Relaxed point defects in BP (F-43m)

Each is one defect in a periodic cell, named by the atoms that it adds and removes. Nearby atoms may have rearranged, and its site needn't be the most stable one. Unless it was free, the lattice is the bulk crystal's, which may come from another functional.

Ir in place of one B atom (B26IrP27), loosely relaxed in r2SCAN:
54
Lattice="-6.8055 0 6.8055 0 6.8055 6.8055 -6.8055 6.8055 0" pbc="T T T"
B -2.345 2.349 0.037
B -4.466 4.465 0.032
B -4.546 2.258 2.308
B -6.807 4.543 2.263
B -2.256 4.548 2.308
B -9.067 6.805 2.265
B -4.542 6.806 2.263
P -3.402 3.404 3.42
P -5.676 5.677 3.394
P -7.932 7.934 3.394
B -6.833 2.32 4.535
B -9.07 4.54 4.546
B -4.544 4.547 4.548
B -11.304 6.78 4.543
B -6.804 6.805 4.542
B -2.308 6.83 4.539
B -9.064 9.065 4.546
B -4.537 9.072 4.547
B -6.774 11.295 4.54
P -5.682 3.417 5.672
P -7.937 5.675 5.673
P -3.413 5.683 5.673
P -10.195 7.928 5.673
P -5.673 7.937 5.672
P -7.927 10.193 5.672
B -4.529 2.277 6.787
B -6.808 4.546 6.823
B -2.273 4.528 6.787
B -9.066 6.802 6.823
B -4.542 6.811 6.823
B -6.8 9.066 6.823
P -7.944 3.417 7.949
P -10.195 5.664 7.949
P -3.413 7.947 7.95
P -10.207 10.208 7.935
P -5.664 10.195 7.949
P -5.673 5.677 7.953
P -7.934 7.935 7.953
P -12.436 7.979 7.969
P -7.975 12.435 7.97
B -6.804 6.806 9.106
B -13.607 9.07 9.07
B -9.074 9.077 9.079
B -11.339 11.339 9.078
P -7.923 5.683 10.25
P -10.225 7.941 10.191
P -5.685 7.929 10.25
P -12.474 10.187 10.189
P -7.938 10.233 10.186
P -10.192 12.474 10.193
P -8.174 8.192 12.407
P -12.26 12.248 12.428
P -10.21 10.212 12.482
Ir -6.814 6.815 13.36

Ir in place of one B atom (B26IrP27, charge -2), loosely relaxed in r2SCAN:
54
Lattice="-6.8055 0 6.8055 0 6.8055 6.8055 -6.8055 6.8055 0" pbc="T T T"
B -4.491 4.489 0.008
B -6.807 4.543 2.279
B -9.046 6.788 2.275
B -4.547 6.811 2.277
B -6.788 9.054 2.278
P -3.395 3.397 3.399
P -5.667 5.668 3.399
P -7.928 7.93 3.399
B -9.07 4.529 4.546
B -11.294 6.785 4.509
B -4.526 9.07 4.547
B -4.53 4.533 4.553
B -6.798 6.799 4.551
B -9.066 9.067 4.552
P -5.67 3.391 5.666
P -7.937 5.663 5.672
P -3.385 5.673 5.669
P -10.21 7.928 5.669
P -5.659 7.936 5.673
P -7.927 10.209 5.667
B -9.1 2.301 6.809
B -6.8 4.528 6.817
B -9.072 6.797 6.818
B -4.524 6.802 6.818
B -11.35 9.057 6.817
B -6.796 9.072 6.817
B -9.052 11.347 6.818
P -7.935 3.381 7.938
P -10.219 5.66 7.938
P -5.664 5.667 7.945
P -7.932 7.932 7.946
P -3.375 7.937 7.935
P -10.203 10.203 7.936
P -5.659 10.217 7.94
P -12.478 7.933 7.994
P -7.92 12.468 7.992
B -9.055 4.544 9.074
B -6.798 6.8 9.098
B -9.068 9.071 9.086
B -4.539 9.053 9.073
B -11.336 11.336 9.088
P -7.938 5.661 10.226
P -10.216 7.925 10.193
P -5.658 7.939 10.226
P -12.479 10.187 10.196
P -7.924 10.217 10.197
P -10.184 12.482 10.193
B -9.107 6.818 11.313
B -6.817 9.111 11.314
B -13.588 11.293 11.314
P -8.138 8.152 12.322
P -12.252 12.242 12.318
P -10.199 10.201 12.491
Ir -6.792 6.793 13.347

Ir in place of one B atom (B26IrP27, charge -1, atomic moments summing to 0.6 μB), loosely relaxed in r2SCAN:
54
Lattice="-6.8055 0 6.8055 0 6.8055 6.8055 -6.8055 6.8055 0" pbc="T T T"
B -2.32 2.326 0.02
B -4.485 4.483 0.019
B -4.546 2.258 2.29
B -6.811 4.547 2.277
B -9.061 6.8 2.276
B -4.549 6.813 2.276
B -6.798 9.066 2.277
P -3.402 3.404 3.412
P -5.674 5.675 3.403
P -7.936 7.938 3.404
B -6.827 2.317 4.524
B -11.3 6.785 4.525
B -2.31 6.827 4.525
B -6.781 11.296 4.524
B -9.075 4.537 4.55
B -4.539 4.542 4.555
B -6.805 6.806 4.551
B -9.07 9.071 4.555
B -4.535 9.076 4.55
P -5.679 3.406 5.674
P -7.94 5.672 5.676
P -3.402 5.681 5.676
P -10.208 7.932 5.676
P -5.669 7.94 5.676
P -7.93 10.207 5.675
B -4.543 2.266 6.81
B -6.808 4.54 6.824
B -9.073 6.803 6.824
B -4.536 6.81 6.824
B -6.802 9.073 6.824
B -9.067 11.346 6.81
P -7.944 3.402 7.947
P -10.213 5.667 7.946
P -3.397 7.946 7.946
P -10.208 10.209 7.94
P -5.666 10.212 7.946
P -5.671 5.674 7.953
P -7.938 7.939 7.953
P -12.465 7.959 7.991
P -7.95 12.459 7.991
B -9.064 4.55 9.095
B -6.805 6.806 9.104
B -9.075 9.078 9.088
B -11.34 11.34 9.088
P -7.934 5.676 10.24
P -10.226 7.934 10.196
P -5.675 7.937 10.24
P -12.482 10.189 10.195
P -7.932 10.23 10.195
P -10.189 12.484 10.196
P -8.157 8.172 12.365
P -12.262 12.251 12.368
P -10.208 10.21 12.493
Ir -6.806 6.807 13.358
